Relaxed structures: Re(0001) on VN(001) (rock salt structure)

The metal film is strained to fit the substrate, and the learned potential PET-MAD placed it. DFT then relaxed the substrate's upper half and the film's two nearest planes, with the rest of the film rigid.

The substrate's slab alone (44 N and 44 V atoms), relaxed in r2SCAN+rVV10:
88
Lattice="2.894 8.682 0 -8.682 5.788 0 0 0 26.3327" pbc="T T F"
N -2.883 2.893 5.5
N 0.011 2.893 5.5
N -8.671 5.787 5.5
N -5.777 5.787 5.5
N -2.883 5.787 5.5
N 0.011 5.787 5.5
N -5.777 8.681 5.5
N -2.883 8.681 5.5
N 0.011 8.681 5.5
N -5.777 11.575 5.5
N -2.883 11.575 5.5
V -1.433 1.445 5.735
V -4.327 4.339 5.735
V -1.433 4.339 5.735
V -7.221 7.233 5.735
V -4.327 7.233 5.735
V -1.433 7.233 5.735
V 1.461 7.233 5.735
V -7.221 10.127 5.735
V -4.327 10.127 5.735
V -1.433 10.127 5.735
V -4.327 13.021 5.735
V 0 0 7.63
N -1.447 1.447 7.63
V -2.894 2.894 7.63
V 0 2.894 7.63
N -4.341 4.341 7.63
N -1.447 4.341 7.63
N 1.447 4.341 7.63
V -5.788 5.788 7.63
V -2.894 5.788 7.63
V 0 5.788 7.63
N -7.235 7.235 7.63
N -4.341 7.235 7.63
N -1.447 7.235 7.63
N 1.447 7.235 7.63
V -5.788 8.682 7.63
V -2.894 8.682 7.63
V 0 8.682 7.63
N -4.341 10.129 7.63
N -1.447 10.129 7.63
V -5.788 11.576 7.63
V -2.894 11.576 7.63
N -4.341 13.023 7.63
N -2.796 2.947 9.694
N 0.016 2.867 9.716
N -5.705 5.778 9.697
N -2.931 5.768 9.714
N 0.03 5.875 9.683
N -5.874 8.667 9.697
N -2.8 8.715 9.686
N -0.015 8.689 9.714
N 2.849 8.699 9.692
N -5.759 11.55 9.723
N -2.976 11.56 9.696
V -1.482 1.445 9.832
V -4.344 4.211 9.781
V -1.344 4.418 9.805
V 1.372 4.39 9.821
V -7.228 7.111 9.801
V -1.489 7.192 9.773
V 1.505 7.242 9.828
V -4.311 7.345 9.795
V -4.339 9.981 9.801
V -1.401 10.268 9.819
V -4.353 13.109 9.787
V -2.898 2.832 11.627
V -0.002 2.951 11.633
V 0.047 5.733 11.623
V -5.779 5.794 11.609
V -2.949 5.768 11.615
V -2.954 8.646 11.609
V -5.716 8.679 11.616
V 0.052 8.709 11.629
V 2.832 8.692 11.629
V -2.825 11.548 11.613
V -5.845 11.596 11.629
N -7.237 7.225 11.826
N -1.451 7.222 11.792
N -4.346 13.021 11.822
N -1.423 1.475 11.928
N -4.339 4.31 11.864
N -1.459 4.356 11.86
N -4.349 7.214 11.903
N 1.426 7.235 11.91
N -7.202 10.098 11.908
N -1.449 10.081 11.881
N -4.334 10.156 11.856

The substrate's slab alone (44 N and 44 V atoms), relaxed in r2SCAN+rVV10:
88
Lattice="2.894 8.682 0 -8.682 5.788 0 0 0 26.3327" pbc="T T F"
N -2.883 2.893 5.5
N 0.011 2.893 5.5
N -8.671 5.787 5.5
N -5.777 5.787 5.5
N -2.883 5.787 5.5
N 0.011 5.787 5.5
N -5.777 8.681 5.5
N -2.883 8.681 5.5
N 0.011 8.681 5.5
N -5.777 11.575 5.5
N -2.883 11.575 5.5
V -1.433 1.445 5.735
V -4.327 4.339 5.735
V -1.433 4.339 5.735
V -7.221 7.233 5.735
V -4.327 7.233 5.735
V -1.433 7.233 5.735
V 1.461 7.233 5.735
V -7.221 10.127 5.735
V -4.327 10.127 5.735
V -1.433 10.127 5.735
V -4.327 13.021 5.735
V 0 0 7.63
N -1.447 1.447 7.63
V -2.894 2.894 7.63
V 0 2.894 7.63
N -4.341 4.341 7.63
N -1.447 4.341 7.63
N 1.447 4.341 7.63
V -5.788 5.788 7.63
V -2.894 5.788 7.63
V 0 5.788 7.63
N -7.235 7.235 7.63
N -4.341 7.235 7.63
N -1.447 7.235 7.63
N 1.447 7.235 7.63
V -5.788 8.682 7.63
V -2.894 8.682 7.63
V 0 8.682 7.63
N -4.341 10.129 7.63
N -1.447 10.129 7.63
V -5.788 11.576 7.63
V -2.894 11.576 7.63
N -4.341 13.023 7.63
N -2.873 2.895 9.705
N 0.02 2.895 9.705
N -8.661 5.788 9.705
N -5.768 5.789 9.705
N -2.874 5.789 9.705
N 0.021 5.789 9.705
N -5.768 8.683 9.705
N -2.873 8.683 9.705
N 0.021 8.682 9.705
N -5.767 11.576 9.705
N -2.873 11.576 9.705
V -1.422 1.448 9.799
V -4.317 4.342 9.8
V -1.423 4.342 9.8
V -7.211 7.236 9.8
V -4.316 7.236 9.8
V -1.423 7.236 9.799
V 1.472 7.235 9.8
V -7.211 10.13 9.799
V -4.317 10.129 9.8
V -1.422 10.129 9.8
V -4.316 13.024 9.799
V -2.905 2.891 11.625
V -0.011 2.891 11.625
V -5.799 5.786 11.625
V -2.905 5.784 11.625
V -0.011 5.785 11.625
V -5.799 8.678 11.625
V -2.905 8.68 11.625
V -0.011 8.679 11.625
V 2.882 8.679 11.625
V -5.799 11.573 11.625
V -2.905 11.572 11.625
N -1.45 1.444 11.87
N -4.344 4.338 11.871
N -1.45 4.338 11.871
N 1.444 4.338 11.87
N -7.238 7.232 11.871
N -4.344 7.232 11.871
N -1.45 7.232 11.87
N 1.444 7.232 11.871
N -4.344 10.126 11.871
N -1.45 10.126 11.871
N -4.344 13.02 11.871

The strained film alone (56 Re atoms), relaxed in r2SCAN+rVV10:
56
Lattice="2.894 8.682 0 -8.682 5.788 0 0 0 26.3327" pbc="T T F"
Re -0.63 2.539 14.175
Re -3.317 3.573 14.175
Re -6.005 4.607 14.175
Re -1.25 5.227 14.175
Re -3.937 6.26 14.175
Re 0.817 6.88 14.175
Re -6.625 7.294 14.175
Re -1.87 7.914 14.175
Re -4.558 8.948 14.175
Re 0.197 9.568 14.175
Re -7.245 9.981 14.175
Re -2.49 10.601 14.175
Re -5.178 11.635 14.175
Re -5.798 14.322 14.175
Re -1.094 1.071 16.268
Re -1.714 3.758 16.268
Re -4.402 4.791 16.268
Re 0.353 5.412 16.268
Re -7.089 5.825 16.268
Re -2.335 6.445 16.268
Re -5.022 7.479 16.268
Re -0.267 8.099 16.268
Re -7.709 8.512 16.268
Re -2.955 9.133 16.268
Re -5.642 10.166 16.268
Re -0.888 10.786 16.268
Re -3.575 11.82 16.268
Re -6.262 12.853 16.268
Re -0.597 2.568 18.552
Re -3.285 3.602 18.552
Re -5.972 4.635 18.552
Re -1.218 5.255 18.552
Re -3.905 6.289 18.552
Re 0.85 6.909 18.552
Re -6.592 7.322 18.552
Re -1.838 7.943 18.552
Re -4.525 8.976 18.552
Re 0.229 9.596 18.552
Re -7.212 10.01 18.552
Re -2.458 10.63 18.552
Re -5.145 11.663 18.552
Re -5.765 14.351 18.552
Re -1.08 1.121 20.777
Re -1.7 3.808 20.777
Re -4.387 4.842 20.777
Re 0.367 5.462 20.777
Re -7.075 5.875 20.777
Re -2.32 6.496 20.777
Re -5.007 7.529 20.777
Re -0.253 8.149 20.777
Re -7.695 8.563 20.777
Re -2.94 9.183 20.777
Re -5.628 10.217 20.777
Re -0.873 10.837 20.777
Re -3.56 11.87 20.777
Re -6.248 12.904 20.777
